Relaxed structures: Pnnm NiSb2(010) on R-3m Th3N4(01-15)

4 cells of NiSb2(010) on 2 of Th3N4(01-15), with [001] along [2-1-10]; the film is strained by +3.2% and +0.6% in the plane and −1.3% along its normal. The learned potential PET-MAD placed the film on the substrate, for up to three pairs of terminations. DFT then relaxed up to 6 Å on each side of the interface, with the rest of the substrate held and the rest of the film rigid, and the same atoms of each slab alone.

The interface (56 N, 16 Ni, 32 Sb and 42 Th atoms), relaxed in r2SCAN+rVV10:
146
Lattice="3.872 0 0 0 21.3577 0 0 0 44.8" pbc="T T F"
N 1.922 5.918 6.771
N 3.858 16.597 6.771
Th 3.856 6.997 7.322
Th 1.92 17.676 7.322
N 1.936 9.589 7.801
N 3.872 20.268 7.801
Th 1.932 0.262 7.863
Th 3.868 10.941 7.863
Th 1.919 3.992 7.994
Th 3.855 14.671 7.994
N 0.011 2.028 8.157
N 1.947 12.707 8.157
N 3.857 5.032 8.618
N 1.921 15.711 8.618
N 3.867 7.672 9.511
N 1.931 18.351 9.511
N 1.941 0.306 10.11
Th 1.929 8.812 10.108
N 0.005 10.985 10.11
Th 3.865 19.491 10.108
Th 3.867 1.975 10.514
Th 1.931 12.654 10.514
N 1.932 3.564 10.744
N 3.868 14.243 10.744
Th 3.864 5.688 10.824
Th 1.928 16.366 10.824
N 1.929 6.755 11.452
N 3.865 17.434 11.452
N 1.936 9.505 12.342
N 0 20.184 12.342
N 0 2.058 12.981
Th 0 10.581 12.993
N 1.936 12.737 12.981
Th 1.936 21.26 12.993
Th 1.936 3.659 13.309
Th 0 14.338 13.309
N 0 5.26 13.637
Th 1.936 7.416 13.625
N 1.936 15.939 13.637
Th 0 18.095 13.625
N 0 8.492 14.276
N 1.936 19.171 14.276
N 1.936 0.581 15.199
N 0 11.26 15.199
N 1.936 3.813 15.838
N 0 14.492 15.838
Th 0 1.657 15.851
Th 1.936 12.336 15.851
Th 0 5.414 16.166
Th 1.936 16.093 16.166
N 1.936 7.015 16.495
Th 0 9.171 16.482
N 0 17.694 16.495
Th 1.936 19.85 16.482
N 1.936 10.247 17.134
N 0 20.926 17.134
N 0 2.336 18.057
N 1.936 13.015 18.057
Th 1.936 3.412 18.708
N 0 5.568 18.695
Th 0 14.091 18.708
N 1.936 16.247 18.695
Th 1.936 7.169 19.024
Th 0 17.848 19.024
Th 0 0.247 19.34
Th 1.936 10.926 19.34
N 0 8.77 19.352
N 1.936 19.449 19.352
N 1.936 1.323 19.991
N 0 12.002 19.991
N 1.889 4.16 20.895
N 0.042 14.756 20.94
Th 3.814 5.189 21.603
N 1.822 7.339 21.572
Th 1.996 15.843 21.619
N 0.164 17.942 21.567
Th 3.816 8.895 21.847
Th 1.985 19.614 21.82
Th 1.879 2.049 22.22
Th 0.034 12.705 22.239
N 0.032 21.227 22.183
N 1.886 10.581 22.264
N 3.824 3.204 22.877
N 1.961 13.81 22.949
N 3.587 5.846 23.877
N 2.324 16.5 23.855
N 3.869 9.043 24.227
N 1.843 19.643 24.174
N 1.933 1.412 24.54
Th 0.416 17.61 24.476
Th 1.629 6.843 24.58
Th 1.87 10.49 24.623
Th 0.017 21.29 24.556
N 3.756 12.14 24.925
Th 3.586 3.717 25.113
Th 2.312 14.515 25.17
N 1.647 4.805 25.843
N 0.409 15.579 25.87
Sb 3.629 12.003 27.072
Sb 3.435 7.053 27.256
Sb 2.796 17.724 27.264
Sb 3.111 1.342 27.484
Ni 1.48 5.443 27.774
Ni 0.891 16.144 27.783
Ni 1.631 10.755 28.01
Ni 1.189 0.059 28.334
Sb 2.993 14.603 28.722
Sb 3.352 3.969 28.794
Sb 3.503 9.34 28.852
Sb 3.129 19.92 28.942
Sb 1.419 6.592 30.146
Sb 1.345 11.963 30.241
Sb 1.148 17.2 30.16
Sb 1.277 1.351 30.409
Ni 3.24 2.858 31.14
Ni 3.331 8.088 31.078
Ni 3.248 13.448 31.057
Ni 3.153 18.701 31.114
Sb 1.316 4.326 31.933
Sb 1.375 9.594 31.933
Sb 1.3 14.912 31.906
Sb 1.245 20.204 31.97
Sb 3.249 1.571 33.332
Sb 3.249 6.91 33.332
Sb 3.249 12.249 33.332
Sb 3.249 17.589 33.332
Ni 1.312 0.085 34.159
Ni 1.312 5.424 34.159
Ni 1.312 10.764 34.159
Ni 1.312 16.103 34.159
Sb 3.248 3.955 34.979
Sb 3.248 9.294 34.979
Sb 3.248 14.634 34.979
Sb 3.248 19.973 34.979
Sb 1.312 1.076 36.572
Sb 1.312 6.416 36.572
Sb 1.312 11.755 36.572
Sb 1.312 17.095 36.572
Ni 3.246 2.674 37.072
Ni 3.246 8.014 37.072
Ni 3.246 13.353 37.072
Ni 3.246 18.693 37.072
Sb 1.309 3.899 38.111
Sb 1.309 9.238 38.111
Sb 1.309 14.577 38.111
Sb 1.309 19.917 38.111

The slab of R-3m Th3N4(01-15) alone (56 N and 42 Th atoms), relaxed in r2SCAN+rVV10:
98
Lattice="3.872 0 0 0 21.3577 0 0 0 32" pbc="T T F"
N 1.922 5.918 6.606
N 3.858 16.597 6.606
Th 3.856 6.997 7.157
Th 1.92 17.676 7.157
N 1.936 9.589 7.637
N 3.872 20.268 7.637
Th 1.932 0.262 7.698
Th 3.868 10.941 7.698
Th 1.919 3.992 7.829
Th 3.855 14.671 7.829
N 0.011 2.028 7.992
N 1.947 12.707 7.992
N 3.857 5.032 8.453
N 1.921 15.711 8.453
N 3.867 7.672 9.346
N 1.931 18.351 9.346
N 1.941 0.306 9.945
Th 1.929 8.812 9.943
N 0.005 10.985 9.945
Th 3.865 19.491 9.943
Th 3.867 1.975 10.349
Th 1.931 12.654 10.349
N 1.932 3.564 10.579
N 3.868 14.243 10.579
Th 3.864 5.688 10.659
Th 1.928 16.366 10.659
N 1.929 6.755 11.287
N 3.865 17.434 11.287
N 1.936 9.505 12.177
N 0 20.184 12.177
N 0 2.058 12.816
Th 0 10.581 12.828
N 1.936 12.737 12.816
Th 1.936 21.26 12.828
Th 1.936 3.659 13.144
Th 0 14.338 13.144
N 0 5.26 13.473
Th 1.936 7.416 13.46
N 1.936 15.939 13.473
Th 0 18.095 13.46
N 0 8.492 14.111
N 1.936 19.171 14.111
N 1.936 0.581 15.035
N 0 11.26 15.035
Th 0 1.657 15.686
N 1.936 3.813 15.673
Th 1.936 12.336 15.686
N 0 14.492 15.673
Th 0 5.414 16.002
Th 1.936 16.093 16.002
N 1.936 7.015 16.33
Th 0 9.171 16.317
N 0 17.694 16.33
Th 1.936 19.85 16.317
N 1.936 10.247 16.969
N 0 20.926 16.969
N 0 2.336 17.892
N 1.936 13.015 17.892
Th 1.936 3.412 18.543
N 0 5.568 18.531
Th 0 14.091 18.543
N 1.936 16.247 18.531
Th 1.936 7.169 18.859
Th 0 17.848 18.859
Th 0 0.247 19.175
N 0 8.77 19.187
Th 1.936 10.926 19.175
N 1.936 19.449 19.187
N 1.936 1.323 19.826
N 0 12.002 19.826
N 1.936 4.146 20.719
N 0.001 14.825 20.719
Th 0.001 5.195 21.392
N 1.936 7.332 21.444
Th 1.938 15.874 21.392
N 3.871 18.011 21.444
Th 0.002 8.909 21.704
Th 1.936 19.588 21.704
Th 1.937 2.064 22.073
N 1.931 10.563 22.093
Th 0.001 12.743 22.073
N 3.865 21.242 22.093
N 0.001 3.2 22.697
N 1.937 13.879 22.697
N 3.872 5.894 23.613
N 1.935 16.574 23.612
N 0.027 8.925 24.104
N 1.956 19.604 24.103
Th 1.932 6.921 24.273
Th 3.869 17.601 24.273
Th 1.929 10.656 24.395
Th 3.867 21.334 24.395
N 1.932 1.377 24.466
N 3.871 12.058 24.466
Th 3.871 3.878 24.901
Th 1.934 14.558 24.901
N 1.936 4.961 25.47
N 3.871 15.64 25.469

The strained slab of Pnnm NiSb2(010) alone (16 Ni and 32 Sb atoms), relaxed in r2SCAN+rVV10:
48
Lattice="3.872 0 0 0 21.3577 0 0 0 24" pbc="T T F"
Sb 3.249 1.036 6.543
Sb 3.249 6.375 6.544
Sb 3.249 11.715 6.543
Sb 3.249 17.054 6.543
Ni 1.313 5.169 7.555
Ni 1.313 10.509 7.554
Ni 1.313 15.848 7.554
Ni 1.313 21.188 7.554
Sb 3.249 3.585 8.058
Sb 3.249 8.924 8.058
Sb 3.249 14.264 8.058
Sb 3.249 19.603 8.058
Sb 1.313 1.191 9.61
Sb 1.313 6.53 9.61
Sb 1.313 11.87 9.61
Sb 1.313 17.209 9.61
Ni 3.249 2.643 10.476
Ni 3.249 7.983 10.476
Ni 3.249 13.322 10.476
Ni 3.249 18.662 10.476
Sb 1.313 4.145 11.304
Sb 1.313 9.485 11.304
Sb 1.313 14.824 11.304
Sb 1.313 20.163 11.304
Sb 3.249 1.462 12.7
Sb 3.249 6.802 12.7
Sb 3.249 12.141 12.7
Sb 3.249 17.48 12.7
Ni 1.313 5.316 13.527
Ni 1.313 10.655 13.527
Ni 1.313 15.995 13.527
Ni 1.313 21.334 13.527
Sb 3.249 3.846 14.347
Sb 3.249 9.186 14.347
Sb 3.249 14.525 14.347
Sb 3.249 19.865 14.347
Sb 1.313 0.968 15.94
Sb 1.313 6.307 15.94
Sb 1.313 11.647 15.94
Sb 1.313 16.986 15.94
Ni 3.247 2.566 16.44
Ni 3.247 7.905 16.44
Ni 3.247 13.245 16.44
Ni 3.247 18.584 16.44
Sb 1.31 3.79 17.479
Sb 1.31 9.13 17.479
Sb 1.31 14.469 17.479
Sb 1.31 19.809 17.479
